Relaxed structures from a DFT study of Ge on S's site in free-standing monolayer GeS (puckered)

They can include metastable forms and reference structures, such as a clean host or a free molecule. Learned potentials proposed many of the starting structures, and made any amorphous part.

A slab (Ge51S49), relaxed in HSE06:
100
Lattice="17.7165 0 0 0 23.2662 0 0 0 19" pbc="T T F"
Ge 17.663 23.108 7.497
Ge 14.043 23.1 7.781
S 15.865 21.5 7.873
Ge 3.514 23.232 7.877
Ge 17.672 18.486 8.047
Ge 7.042 23.207 7.951
Ge 10.532 23.175 7.963
Ge 3.642 4.769 8.129
Ge 3.489 18.547 8.133
Ge 7.029 18.486 8.117
Ge 10.562 18.493 8.117
Ge 14.13 18.523 8.112
S 12.26 21.49 8.138
S 1.742 21.576 8.062
Ge 17.705 4.538 8.165
Ge 7.159 4.658 8.184
S 5.271 21.602 8.232
S 1.901 3.138 8.331
Ge 10.773 4.565 8.274
Ge 3.532 13.865 8.34
Ge 17.704 13.855 8.339
S 8.779 21.572 8.276
S 8.928 3.016 8.414
S 5.358 3.075 8.358
Ge 14.42 4.331 8.443
Ge 10.719 9.195 8.403
Ge 14.211 9.198 8.418
Ge 17.71 9.235 8.381
Ge 3.575 9.29 8.355
Ge 7.179 9.272 8.37
Ge 7.084 13.895 8.36
Ge 10.646 13.898 8.368
Ge 14.17 13.871 8.358
S 5.235 16.934 8.539
S 8.797 16.879 8.504
S 15.901 16.939 8.508
S 1.723 16.952 8.536
S 16.231 2.713 8.634
S 12.519 2.872 8.567
S 1.805 7.67 8.618
S 5.382 7.7 8.613
S 12.386 16.953 8.555
S 8.929 7.618 8.668
S 12.471 7.566 8.713
S 15.97 7.604 8.709
S 1.764 12.267 8.688
S 5.317 12.283 8.692
S 8.873 12.312 8.709
S 12.406 12.288 8.722
S 15.938 12.272 8.705
Ge 17.46 0.972 9.764
Ge 15.933 21.015 10.131
S 14.036 0.247 10.151
S 3.466 0.623 10.177
S 7.038 0.637 10.25
S 10.574 0.547 10.297
S 10.564 19.32 10.343
S 17.653 19.481 10.274
S 7.001 19.334 10.355
S 3.432 19.467 10.364
S 14.186 19.509 10.36
Ge 1.706 21.151 10.387
S 0.091 5.218 10.506
S 7.134 5.245 10.519
S 3.623 5.307 10.473
Ge 12.294 21.069 10.509
Ge 5.229 2.207 10.6
Ge 1.759 2.327 10.585
S 10.7 5.17 10.59
S 3.505 14.672 10.61
S 7.052 14.689 10.628
S 10.618 14.71 10.635
S 14.165 14.689 10.625
S 17.691 14.673 10.606
Ge 8.79 20.924 10.605
Ge 5.272 21.019 10.566
Ge 8.834 2.187 10.659
S 14.27 5.13 10.687
S 0.018 9.941 10.686
S 3.566 9.947 10.669
S 10.663 9.941 10.693
S 14.194 9.943 10.712
S 7.127 9.961 10.675
Ge 12.466 1.975 10.774
Ge 8.822 16.325 10.836
Ge 15.931 16.298 10.839
Ge 1.817 6.845 10.88
Ge 8.924 6.795 10.925
Ge 5.379 6.88 10.875
Ge 1.738 16.284 10.856
Ge 5.27 16.299 10.859
Ge 12.391 16.31 10.877
Ge 12.49 6.741 10.974
Ge 16.04 6.762 10.97
Ge 1.785 11.546 10.985
Ge 12.424 11.549 11.013
Ge 15.964 11.545 11.003
Ge 5.336 11.554 10.982
Ge 8.897 11.559 10.996
Ge 15.947 23.187 11.503

A slab (Ge51S49, charge +2), relaxed in HSE06:
100
Lattice="17.7165 0 0 0 23.2662 0 0 0 19" pbc="T T F"
Ge 17.711 23.006 7.74
S 15.898 3.307 7.918
Ge 14.143 23.134 7.867
Ge 13.984 4.945 8.018
Ge 10.494 4.765 8.113
Ge 10.622 23.234 8.06
S 12.337 3.186 8.222
Ge 0.197 4.684 8.186
Ge 14.171 9.251 8.248
Ge 0.025 18.461 8.197
Ge 10.646 18.506 8.221
Ge 14.187 18.475 8.195
Ge 7.119 23.242 8.201
Ge 3.624 0.043 8.295
Ge 7.051 4.728 8.279
Ge 0.022 9.24 8.298
Ge 3.525 9.234 8.339
Ge 7.036 9.234 8.301
Ge 10.613 9.265 8.285
Ge 0.013 13.835 8.29
Ge 3.549 13.841 8.322
Ge 7.077 13.838 8.316
Ge 10.616 13.836 8.29
Ge 14.175 13.837 8.27
Ge 3.547 18.527 8.279
Ge 7.095 18.533 8.267
S 15.932 21.571 8.289
S 12.418 21.634 8.417
S 8.801 3.092 8.464
Ge 3.518 4.569 8.503
S 15.951 7.611 8.523
S 8.883 21.636 8.492
S 1.81 21.67 8.479
S 1.768 7.6 8.645
S 5.267 7.575 8.604
S 8.836 7.649 8.573
S 12.399 7.624 8.554
S 1.779 12.232 8.64
S 8.846 12.223 8.632
S 12.397 12.235 8.602
S 15.951 12.234 8.601
S 1.793 16.911 8.61
S 8.867 16.937 8.611
S 12.417 16.91 8.586
S 15.962 16.898 8.563
S 5.314 16.952 8.644
S 5.326 21.663 8.574
S 5.303 3.052 8.661
S 5.31 12.232 8.663
S 1.556 2.723 8.85
Ge 15.996 2.248 9.874
Ge 0.369 0.987 10.091
S 14.233 0.916 10.17
S 10.719 0.802 10.324
S 14.186 5.202 10.385
S 7.199 0.698 10.51
Ge 12.366 2.53 10.515
S 17.651 5.225 10.479
S 10.62 5.305 10.467
S 10.683 19.338 10.501
S 14.22 19.343 10.48
S 17.706 19.321 10.479
S 7.094 5.354 10.6
S 3.531 9.902 10.643
S 7.065 9.879 10.614
S 10.634 9.899 10.596
S 14.175 9.898 10.558
S 17.7 9.904 10.6
S 0.001 14.575 10.589
S 3.546 14.588 10.62
S 7.094 14.597 10.608
S 10.636 14.58 10.585
S 14.182 14.574 10.569
S 7.118 19.337 10.551
S 3.518 19.356 10.573
S 3.701 0.681 10.682
S 3.517 5.293 10.728
Ge 15.972 20.938 10.658
Ge 8.928 2.353 10.758
Ge 12.414 6.856 10.833
Ge 15.899 6.87 10.793
Ge 1.735 20.916 10.8
Ge 8.904 20.939 10.818
Ge 12.44 20.935 10.765
Ge 1.686 6.889 10.928
Ge 5.334 6.965 10.92
Ge 8.887 6.958 10.877
Ge 1.754 11.519 10.94
Ge 8.849 11.498 10.928
Ge 12.411 11.517 10.899
Ge 15.93 11.522 10.902
Ge 1.768 16.178 10.922
Ge 5.32 16.192 10.944
Ge 8.874 16.196 10.915
Ge 12.412 16.176 10.894
Ge 15.948 16.176 10.883
Ge 5.344 20.926 10.886
Ge 5.479 2.276 10.961
Ge 5.31 11.512 10.961
Ge 2.125 2.348 11.26

A slab (Ge51S49, charge +2), relaxed in HSE06:
100
Lattice="17.7165 0 0 0 23.2662 0 0 0 19" pbc="T T F"
S 1.914 21.49 7.749
Ge 0.058 23.116 7.721
S 15.842 21.685 7.916
Ge 3.649 0.03 8.037
Ge 14.069 0.196 8.021
Ge 0 18.264 7.968
Ge 7.144 0.028 8.214
Ge 10.566 0.063 8.187
Ge 3.575 18.467 8.241
Ge 14.213 18.569 8.337
S 15.971 3.09 8.439
Ge 10.522 4.709 8.44
Ge 14.111 4.715 8.375
Ge 7.124 18.571 8.38
Ge 10.681 18.609 8.411
S 5.362 21.673 8.425
S 12.339 3.081 8.547
Ge 0.139 4.64 8.481
Ge 6.979 4.657 8.509
Ge 3.563 13.802 8.545
Ge 17.714 13.772 8.513
S 8.875 21.658 8.533
S 12.413 21.794 8.463
Ge 3.404 4.503 8.611
Ge 14.153 9.144 8.631
Ge 3.551 9.242 8.642
Ge 7.071 9.207 8.65
Ge 17.712 9.204 8.634
Ge 7.114 13.842 8.593
Ge 10.647 13.844 8.602
Ge 14.161 13.806 8.567
S 1.811 16.87 8.639
S 5.231 2.963 8.74
S 8.776 3.057 8.676
Ge 10.638 9.124 8.67
S 15.915 16.892 8.673
S 5.33 16.982 8.805
S 8.912 17.018 8.818
S 1.784 7.624 8.936
S 5.296 7.601 8.942
S 8.832 7.56 8.95
S 15.94 7.552 8.916
S 1.781 12.21 8.915
S 15.932 12.208 8.919
S 12.47 17.052 8.867
S 1.65 2.838 8.987
S 12.419 7.469 8.971
S 5.345 12.243 8.962
S 12.394 12.229 8.972
S 8.882 12.253 8.984
Ge 1.708 20.985 9.96
S 0.002 19.469 10.131
Ge 16.137 21.184 10.128
Ge 0.324 23.069 10.307
S 14.255 0.822 10.378
S 3.447 0.407 10.453
S 10.598 0.704 10.515
S 3.422 19.584 10.496
S 7.063 0.615 10.561
S 7.077 19.455 10.616
S 10.734 19.52 10.642
S 14.378 19.72 10.579
Ge 15.762 2.655 10.696
Ge 12.329 2.323 10.824
S 14.243 5.001 10.786
S 0.002 5.237 10.81
S 10.591 5.155 10.817
S 0.011 14.633 10.777
S 3.539 14.654 10.814
S 14.205 14.658 10.839
Ge 5.338 21.13 10.78
Ge 12.445 21.223 10.815
Ge 8.797 2.272 10.946
S 3.511 5.221 10.895
S 7.03 5.197 10.853
S 14.172 9.87 10.922
S 17.708 9.899 10.934
S 7.107 14.706 10.857
S 10.661 14.709 10.865
Ge 8.882 21.066 10.88
Ge 5.2 2.081 10.956
S 3.547 9.931 10.951
S 7.089 9.904 10.954
S 10.637 9.853 10.957
Ge 1.765 16.249 11.009
Ge 15.979 16.252 11.034
Ge 5.308 16.271 11.127
Ge 8.886 16.326 11.135
Ge 1.701 1.9 11.216
Ge 12.404 6.668 11.215
Ge 5.285 6.832 11.223
Ge 8.814 6.785 11.225
Ge 15.928 6.774 11.179
Ge 1.769 6.855 11.212
Ge 1.761 11.527 11.235
Ge 15.93 11.5 11.23
Ge 12.451 16.278 11.174
Ge 5.328 11.531 11.27
Ge 8.877 11.488 11.279
Ge 12.405 11.474 11.264

A slab (Ge51S49, charge +1, net moment 1 μB), relaxed in HSE06:
100
Lattice="17.7165 0 0 0 23.2662 0 0 0 19" pbc="T T F"
Ge 17.692 23.102 7.818
S 1.825 21.582 8.047
Ge 14.067 23.226 8.032
Ge 3.657 0.026 8.113
S 15.887 21.587 8.128
Ge 10.598 23.21 8.135
Ge 17.707 18.451 8.16
Ge 7.154 23.225 8.151
Ge 7.07 18.528 8.311
Ge 10.619 18.497 8.281
Ge 14.171 18.527 8.282
Ge 3.518 18.572 8.324
Ge 14.203 4.636 8.438
Ge 7.052 4.663 8.383
Ge 10.619 4.691 8.357
S 5.356 21.628 8.424
S 12.366 21.589 8.41
Ge 3.473 4.543 8.501
Ge 0 9.199 8.525
Ge 3.515 9.209 8.515
Ge 7.069 9.226 8.482
Ge 10.633 9.22 8.478
Ge 14.191 9.208 8.501
Ge 17.715 13.838 8.451
Ge 3.53 13.855 8.469
Ge 7.062 13.881 8.471
Ge 10.628 13.884 8.462
Ge 14.175 13.856 8.453
S 8.871 21.58 8.476
S 12.403 3.05 8.569
S 8.852 3.063 8.571
Ge 0.053 4.526 8.554
S 15.955 2.935 8.727
S 5.304 2.997 8.656
S 8.836 16.918 8.676
S 12.422 16.942 8.693
S 15.94 16.933 8.658
S 1.774 16.957 8.678
S 1.759 7.587 8.847
S 5.299 7.61 8.79
S 8.85 7.617 8.774
S 12.41 7.604 8.787
S 15.949 7.588 8.833
S 1.767 12.252 8.812
S 5.302 12.268 8.816
S 8.845 12.296 8.803
S 12.396 12.275 8.802
S 15.942 12.255 8.803
S 5.258 16.994 8.753
S 1.743 2.861 8.92
Ge 0.309 0.369 10.307
Ge 1.634 21.123 10.317
S 14.087 0.517 10.404
S 10.629 0.651 10.444
S 17.698 19.487 10.382
Ge 15.981 21.125 10.45
S 3.67 0.473 10.491
S 7.163 0.616 10.468
S 10.641 19.321 10.536
S 14.244 19.47 10.532
S 7.061 19.363 10.558
S 3.415 19.588 10.58
S 10.626 5.247 10.696
S 7.081 5.251 10.712
S 17.711 14.646 10.73
S 10.628 14.673 10.742
S 14.181 14.656 10.734
Ge 15.939 1.845 10.784
Ge 12.382 2.23 10.813
Ge 8.881 2.257 10.831
S 3.55 5.247 10.78
S 14.164 5.226 10.752
S 17.701 5.222 10.828
S 3.538 9.931 10.811
S 7.082 9.935 10.782
S 10.623 9.936 10.774
S 14.166 9.935 10.794
S 17.709 9.933 10.816
S 3.518 14.654 10.752
S 7.064 14.673 10.752
Ge 8.869 20.939 10.812
Ge 12.374 20.981 10.763
Ge 5.346 21.071 10.778
Ge 5.369 2.133 10.896
Ge 1.751 16.256 11.006
Ge 8.848 16.287 11
Ge 12.409 16.27 11.013
Ge 15.948 16.257 10.99
Ge 1.77 6.841 11.133
Ge 12.393 6.848 11.07
Ge 15.927 6.842 11.117
Ge 5.321 6.864 11.075
Ge 8.854 6.854 11.056
Ge 1.766 11.538 11.117
Ge 5.311 11.538 11.112
Ge 8.853 11.544 11.094
Ge 12.393 11.543 11.097
Ge 15.936 11.542 11.108
Ge 5.287 16.262 11.058
Ge 2.002 2.039 11.182

A slab (Ge51S49, charge +1, net moment 1 μB), relaxed in HSE06:
100
Lattice="17.7165 0 0 0 23.2662 0 0 0 19" pbc="T T F"
Ge 0.064 23.041 7.735
Ge 14.189 23.242 7.941
Ge 10.65 23.258 8.037
Ge 10.543 4.729 8.132
Ge 14.031 4.882 8.088
Ge 0.027 18.509 8.088
Ge 10.663 18.548 8.129
Ge 14.201 18.54 8.119
Ge 7.139 23.25 8.122
S 15.867 3.262 8.201
Ge 7.028 4.684 8.239
Ge 0.007 9.267 8.246
Ge 7.032 9.261 8.228
Ge 10.583 9.308 8.217
Ge 14.159 9.296 8.205
Ge 0.009 13.889 8.201
Ge 3.545 13.901 8.222
Ge 7.077 13.909 8.22
Ge 10.624 13.9 8.202
Ge 14.176 13.89 8.191
Ge 3.57 18.558 8.166
Ge 7.114 18.553 8.154
S 15.962 21.603 8.222
Ge 3.616 23.257 8.18
S 12.36 3.15 8.331
Ge 0.094 4.681 8.283
Ge 3.515 9.256 8.268
S 1.86 21.562 8.269
S 12.443 21.664 8.348
S 8.812 3.08 8.446
Ge 3.448 4.504 8.437
S 5.361 21.645 8.44
S 8.903 21.639 8.395
S 5.267 7.621 8.548
S 8.82 7.676 8.522
S 12.367 7.703 8.506
S 15.933 7.662 8.514
S 1.777 12.29 8.544
S 8.846 12.3 8.532
S 12.396 12.291 8.515
S 15.949 12.288 8.521
S 1.802 16.95 8.484
S 15.963 16.939 8.46
S 5.333 16.967 8.519
S 8.889 16.958 8.49
S 12.435 16.956 8.489
S 5.28 3.013 8.607
S 1.756 7.64 8.6
S 5.311 12.3 8.553
S 1.545 2.792 8.898
Ge 0.287 0.958 10.03
S 14.214 0.789 10.247
S 10.69 0.741 10.326
Ge 15.926 2.351 10.317
S 7.19 0.661 10.437
S 14.125 5.353 10.435
S 0.014 19.341 10.359
S 7.137 19.326 10.434
S 10.695 19.348 10.405
S 14.241 19.381 10.398
S 7.068 5.347 10.542
S 10.599 5.354 10.458
S 7.061 9.966 10.527
S 10.61 9.985 10.52
S 14.162 9.979 10.506
S 17.701 9.977 10.537
S 0.008 14.638 10.492
S 3.55 14.649 10.515
S 10.645 14.64 10.495
S 14.187 14.632 10.484
S 7.101 14.654 10.512
S 3.543 19.362 10.456
S 3.692 0.568 10.567
Ge 12.404 2.394 10.607
S 3.506 5.316 10.645
S 17.636 5.338 10.56
S 3.532 9.978 10.557
Ge 1.761 20.962 10.591
Ge 16.011 20.985 10.551
Ge 8.913 2.314 10.725
Ge 8.912 20.94 10.71
Ge 12.45 20.968 10.672
Ge 8.845 6.968 10.82
Ge 12.356 6.967 10.797
Ge 15.872 6.979 10.809
Ge 1.759 11.59 10.845
Ge 8.834 11.586 10.83
Ge 12.39 11.593 10.815
Ge 15.929 11.593 10.824
Ge 1.776 16.249 10.796
Ge 12.421 16.24 10.793
Ge 15.955 16.243 10.774
Ge 5.327 16.254 10.821
Ge 8.881 16.257 10.798
Ge 5.365 20.927 10.752
Ge 5.418 2.196 10.884
Ge 1.717 6.946 10.894
Ge 5.306 6.956 10.853
Ge 5.307 11.589 10.852
Ge 2.077 2.157 11.265

A slab (Ge51S49), relaxed in HSE06:
100
Lattice="17.7165 0 0 0 23.2662 0 0 0 19" pbc="T T F"
Ge 0 23.027 7.869
S 1.823 21.518 8.112
S 15.895 21.518 8.112
Ge 3.615 23.21 8.059
Ge 7.121 23.166 8.08
Ge 10.597 23.166 8.08
Ge 14.102 23.21 8.059
Ge 0 18.465 8.169
Ge 7.085 18.465 8.229
Ge 10.633 18.465 8.23
Ge 3.538 18.527 8.277
Ge 14.18 18.528 8.278
Ge 7.058 4.649 8.353
Ge 10.658 4.649 8.354
S 8.859 21.534 8.39
S 5.345 21.559 8.358
S 12.372 21.559 8.359
S 8.858 3.048 8.537
Ge 3.475 4.588 8.461
Ge 14.241 4.589 8.461
Ge 0 9.223 8.538
Ge 3.521 9.233 8.518
Ge 7.08 9.249 8.484
Ge 10.637 9.249 8.485
Ge 14.196 9.233 8.518
Ge 0 13.859 8.461
Ge 3.534 13.87 8.461
Ge 7.075 13.887 8.458
Ge 10.642 13.887 8.458
Ge 14.183 13.87 8.462
S 5.295 3.014 8.605
S 12.421 3.014 8.605
Ge 0 4.541 8.561
S 1.774 16.921 8.636
S 8.859 16.866 8.61
S 15.943 16.922 8.637
S 5.285 16.916 8.66
S 12.433 16.917 8.661
S 1.75 2.932 8.845
S 15.966 2.933 8.844
S 1.764 7.618 8.846
S 5.308 7.641 8.784
S 8.858 7.643 8.767
S 12.409 7.641 8.784
S 15.953 7.618 8.846
S 1.769 12.268 8.813
S 5.308 12.28 8.803
S 8.859 12.3 8.792
S 12.409 12.28 8.804
S 15.948 12.268 8.813
Ge 0 0.579 10.247
S 3.642 0.449 10.407
S 14.076 0.449 10.407
S 7.128 0.579 10.385
S 10.589 0.579 10.385
S 0 19.439 10.375
Ge 1.698 21.107 10.423
Ge 16.021 21.108 10.422
S 7.081 19.293 10.469
S 10.636 19.293 10.47
S 3.482 19.445 10.516
S 14.236 19.446 10.517
S 7.088 5.249 10.681
S 10.629 5.249 10.681
S 0 14.665 10.728
S 3.531 14.67 10.733
S 7.079 14.673 10.731
S 10.638 14.673 10.731
S 14.186 14.67 10.734
Ge 8.858 20.898 10.72
Ge 5.339 20.967 10.705
Ge 12.378 20.968 10.706
Ge 5.326 2.095 10.826
Ge 12.391 2.095 10.826
Ge 8.858 2.191 10.776
S 0 5.261 10.844
S 3.559 5.264 10.755
S 14.157 5.264 10.755
S 0 9.958 10.83
S 3.546 9.958 10.812
S 7.09 9.961 10.782
S 10.627 9.961 10.783
S 14.17 9.958 10.813
Ge 8.858 16.295 10.943
Ge 8.858 6.843 11.037
Ge 1.764 16.287 10.962
Ge 5.306 16.287 10.979
Ge 12.411 16.287 10.98
Ge 15.953 16.287 10.963
Ge 1.936 1.993 11.07
Ge 15.781 1.994 11.069
Ge 1.788 6.859 11.13
Ge 5.332 6.86 11.059
Ge 12.384 6.86 11.06
Ge 15.929 6.859 11.131
Ge 1.775 11.565 11.114
Ge 5.319 11.566 11.098
Ge 8.858 11.57 11.085
Ge 12.397 11.566 11.098
Ge 15.942 11.565 11.114

A slab (Ge51S49), relaxed in HSE06:
100
Lattice="17.7165 0 0 0 23.2662 0 0 0 19" pbc="T T F"
Ge 0.022 23.051 7.848
Ge 14.113 23.242 8.039
Ge 0.013 18.486 8.144
S 1.841 21.534 8.093
S 15.909 21.548 8.08
Ge 3.627 23.231 8.05
Ge 7.131 23.193 8.073
Ge 10.605 23.196 8.067
Ge 7.1 18.484 8.213
Ge 10.646 18.49 8.215
Ge 3.554 18.545 8.253
Ge 14.193 18.554 8.257
S 5.359 21.582 8.345
S 12.383 21.589 8.336
Ge 7.059 4.677 8.373
Ge 10.658 4.681 8.368
S 8.871 21.561 8.375
S 8.86 3.077 8.546
Ge 3.472 4.602 8.483
Ge 14.236 4.631 8.462
Ge 3.528 9.256 8.542
Ge 7.084 9.272 8.511
Ge 10.64 9.275 8.51
Ge 14.201 9.259 8.537
Ge 0.01 13.875 8.456
Ge 3.544 13.888 8.461
Ge 7.086 13.905 8.461
Ge 10.652 13.903 8.46
Ge 14.192 13.886 8.459
S 5.299 3.037 8.617
S 12.423 3.047 8.604
Ge 0.013 4.568 8.571
Ge 0.009 9.247 8.557
S 1.786 16.942 8.613
S 5.301 16.934 8.641
S 8.874 16.888 8.598
S 12.447 16.944 8.647
S 15.953 16.945 8.613
S 15.963 2.975 8.824
S 5.313 7.663 8.812
S 8.863 7.667 8.796
S 12.412 7.668 8.807
S 1.779 12.288 8.821
S 5.318 12.301 8.816
S 8.868 12.319 8.805
S 12.418 12.298 8.813
S 15.957 12.287 8.819
S 1.747 2.944 8.869
S 1.772 7.642 8.87
S 15.959 7.644 8.863
Ge 0.012 0.595 10.232
S 0.012 19.46 10.35
S 3.653 0.46 10.403
S 14.088 0.474 10.387
S 7.138 0.596 10.381
S 10.599 0.601 10.375
Ge 1.717 21.123 10.406
Ge 16.043 21.138 10.387
S 7.097 19.314 10.453
S 10.653 19.321 10.453
S 3.498 19.458 10.492
S 14.256 19.482 10.495
S 7.091 5.268 10.704
S 10.634 5.27 10.699
S 0.011 14.697 10.717
S 3.541 14.702 10.727
S 7.091 14.704 10.729
S 10.652 14.703 10.727
S 14.199 14.7 10.725
Ge 8.872 20.922 10.705
Ge 5.352 20.983 10.691
Ge 12.394 21 10.684
Ge 5.333 2.107 10.832
Ge 12.402 2.116 10.819
Ge 8.867 2.208 10.779
S 3.561 5.28 10.777
S 14.161 5.287 10.764
S 0.008 9.986 10.847
S 3.553 9.987 10.835
S 7.096 9.99 10.808
S 10.634 9.989 10.807
S 14.179 9.984 10.831
S 0.001 5.28 10.857
Ge 1.774 16.32 10.943
Ge 8.872 16.325 10.934
Ge 15.965 16.32 10.943
Ge 15.794 2.023 11.042
Ge 5.317 16.319 10.965
Ge 12.425 16.317 10.968
Ge 1.945 1.989 11.089
Ge 5.334 6.876 11.085
Ge 8.863 6.862 11.063
Ge 12.39 6.881 11.08
Ge 15.933 6.88 11.145
Ge 1.782 11.595 11.126
Ge 5.326 11.597 11.114
Ge 8.866 11.6 11.102
Ge 12.407 11.594 11.112
Ge 15.951 11.594 11.124
Ge 1.79 6.875 11.152

A slab (Ge51S49), relaxed in HSE06:
100
Lattice="17.7165 0 0 0 23.2662 0 0 0 19" pbc="T T F"
Ge 0.002 23.038 7.889
S 1.825 21.529 8.131
S 15.895 21.531 8.129
Ge 3.616 23.223 8.085
Ge 7.122 23.179 8.107
Ge 10.596 23.179 8.105
Ge 14.102 23.224 8.081
Ge 0.001 18.489 8.168
Ge 7.086 18.486 8.234
Ge 10.632 18.487 8.234
Ge 3.541 18.546 8.275
Ge 14.178 18.548 8.275
Ge 7.058 4.649 8.359
Ge 10.656 4.65 8.358
Ge 0.001 13.871 8.424
Ge 3.535 13.883 8.428
Ge 7.076 13.9 8.428
Ge 10.641 13.9 8.427
Ge 14.183 13.883 8.427
S 8.859 21.546 8.414
S 5.346 21.572 8.381
S 12.372 21.572 8.378
Ge 3.475 4.587 8.463
Ge 14.238 4.592 8.459
Ge 0.001 9.227 8.505
Ge 3.522 9.237 8.488
Ge 14.194 9.237 8.486
Ge 7.08 9.252 8.458
Ge 10.635 9.253 8.457
S 5.296 3.015 8.622
S 8.857 3.05 8.554
S 12.419 3.017 8.618
Ge 0.001 4.543 8.559
S 1.775 16.939 8.619
S 5.288 16.932 8.647
S 8.86 16.884 8.601
S 12.432 16.934 8.647
S 15.943 16.94 8.619
S 8.858 7.647 8.749
S 15.964 2.94 8.85
S 1.765 7.624 8.821
S 5.309 7.645 8.765
S 12.407 7.646 8.762
S 15.952 7.624 8.819
S 1.769 12.279 8.773
S 5.309 12.291 8.767
S 8.859 12.31 8.757
S 12.408 12.291 8.765
S 15.948 12.279 8.772
S 1.749 2.935 8.858
Ge 0 0.593 10.264
S 3.642 0.459 10.434
S 14.077 0.461 10.43
S 7.129 0.589 10.413
S 10.589 0.59 10.411
S 0.001 19.441 10.383
Ge 1.7 21.108 10.441
Ge 16.02 21.111 10.438
S 7.082 19.295 10.482
S 10.638 19.296 10.481
S 3.484 19.443 10.522
S 14.236 19.447 10.522
S 7.087 5.268 10.682
S 10.629 5.269 10.68
S 14.158 5.284 10.748
S 0 14.669 10.695
S 3.53 14.673 10.704
S 7.08 14.675 10.704
S 10.639 14.675 10.704
S 14.188 14.673 10.702
Ge 8.86 20.899 10.741
Ge 5.339 20.966 10.725
Ge 12.38 20.969 10.722
Ge 5.325 2.107 10.848
Ge 12.392 2.109 10.844
Ge 8.859 2.203 10.797
S -0.001 5.281 10.835
S 3.557 5.283 10.751
S 0 9.972 10.793
S 3.546 9.972 10.779
S 7.089 9.975 10.752
S 10.627 9.975 10.752
S 14.171 9.971 10.777
Ge 1.764 16.289 10.941
Ge 8.859 16.294 10.929
Ge 15.954 16.289 10.94
Ge 5.33 6.881 11.046
Ge 8.858 6.865 11.025
Ge 12.385 6.882 11.044
Ge 5.306 16.287 10.962
Ge 12.413 16.287 10.961
Ge 1.936 2.006 11.089
Ge 15.781 2.013 11.08
Ge 1.786 6.881 11.111
Ge 15.929 6.883 11.109
Ge 1.774 11.579 11.075
Ge 5.319 11.58 11.062
Ge 8.858 11.585 11.051
Ge 12.398 11.58 11.061
Ge 15.942 11.579 11.075

A slab (Ge51S49, charge -1, net moment 1 μB), relaxed in HSE06:
100
Lattice="17.7165 0 0 0 23.2662 0 0 0 19" pbc="T T F"
Ge 7.105 23.135 8.036
Ge 10.602 23.136 8.036
Ge 17.711 23.063 8.004
Ge 3.595 23.156 8.05
Ge 14.115 23.156 8.05
Ge 7.089 18.422 8.097
Ge 10.621 18.422 8.098
Ge 3.56 18.541 8.188
Ge 14.15 18.538 8.185
Ge 17.712 18.574 8.167
S 1.827 21.496 8.196
S 15.88 21.494 8.196
Ge 3.474 4.566 8.34
Ge 7.05 4.618 8.265
Ge 10.659 4.619 8.265
Ge 14.238 4.564 8.341
Ge 3.521 13.89 8.32
Ge 7.071 13.883 8.307
Ge 10.638 13.881 8.306
Ge 14.188 13.888 8.319
Ge 17.713 13.891 8.329
S 5.354 21.519 8.313
S 8.854 21.511 8.318
S 12.355 21.52 8.312
Ge 17.712 4.484 8.43
Ge 3.514 9.24 8.385
Ge 14.196 9.24 8.385
Ge 17.713 9.23 8.402
Ge 7.075 9.262 8.358
Ge 10.635 9.262 8.358
S 5.297 2.997 8.536
S 8.855 3.031 8.471
S 12.412 2.997 8.535
S 8.855 16.81 8.452
S 5.303 16.859 8.48
S 12.407 16.858 8.48
S 1.755 16.964 8.525
S 15.954 16.963 8.526
S 8.855 7.662 8.647
S 5.291 12.286 8.645
S 8.855 12.284 8.628
S 12.418 12.284 8.644
S 1.777 2.928 8.742
S 15.934 2.925 8.746
S 1.758 7.63 8.71
S 15.952 7.629 8.71
S 5.305 7.659 8.659
S 12.404 7.658 8.659
S 1.758 12.286 8.667
S 15.951 12.285 8.667
S 7.125 0.563 10.333
S 10.584 0.563 10.333
S 7.1 19.205 10.35
Ge 17.714 0.402 10.429
S 3.645 0.45 10.379
S 14.063 0.451 10.379
S 10.609 19.206 10.35
S 3.55 19.314 10.427
S 14.157 19.314 10.425
S 17.711 19.44 10.406
Ge 1.712 21.11 10.524
Ge 15.987 21.101 10.525
S 3.556 5.289 10.635
S 7.083 5.277 10.579
S 10.626 5.277 10.579
S 14.154 5.288 10.635
S 7.082 9.989 10.649
S 10.628 9.989 10.648
S 7.076 14.635 10.578
S 10.634 14.634 10.577
S 3.525 14.679 10.584
S 14.184 14.676 10.584
S 17.713 14.683 10.59
Ge 8.853 20.816 10.624
Ge 5.344 20.853 10.637
Ge 12.362 20.855 10.636
Ge 8.854 2.165 10.71
S 17.713 5.267 10.711
S 3.537 9.98 10.674
S 14.173 9.979 10.674
S 17.713 9.979 10.69
Ge 5.315 2.089 10.767
Ge 12.394 2.09 10.766
Ge 1.765 16.31 10.828
Ge 5.316 16.286 10.799
Ge 8.855 16.252 10.784
Ge 12.394 16.284 10.8
Ge 15.944 16.307 10.829
Ge 5.318 6.881 10.936
Ge 8.855 6.867 10.917
Ge 12.392 6.88 10.936
Ge 5.307 11.593 10.941
Ge 8.855 11.6 10.925
Ge 12.403 11.592 10.941
Ge 1.887 1.982 10.985
Ge 15.823 1.978 10.989
Ge 1.775 6.862 10.995
Ge 15.935 6.862 10.996
Ge 1.767 11.588 10.964
Ge 15.943 11.588 10.964
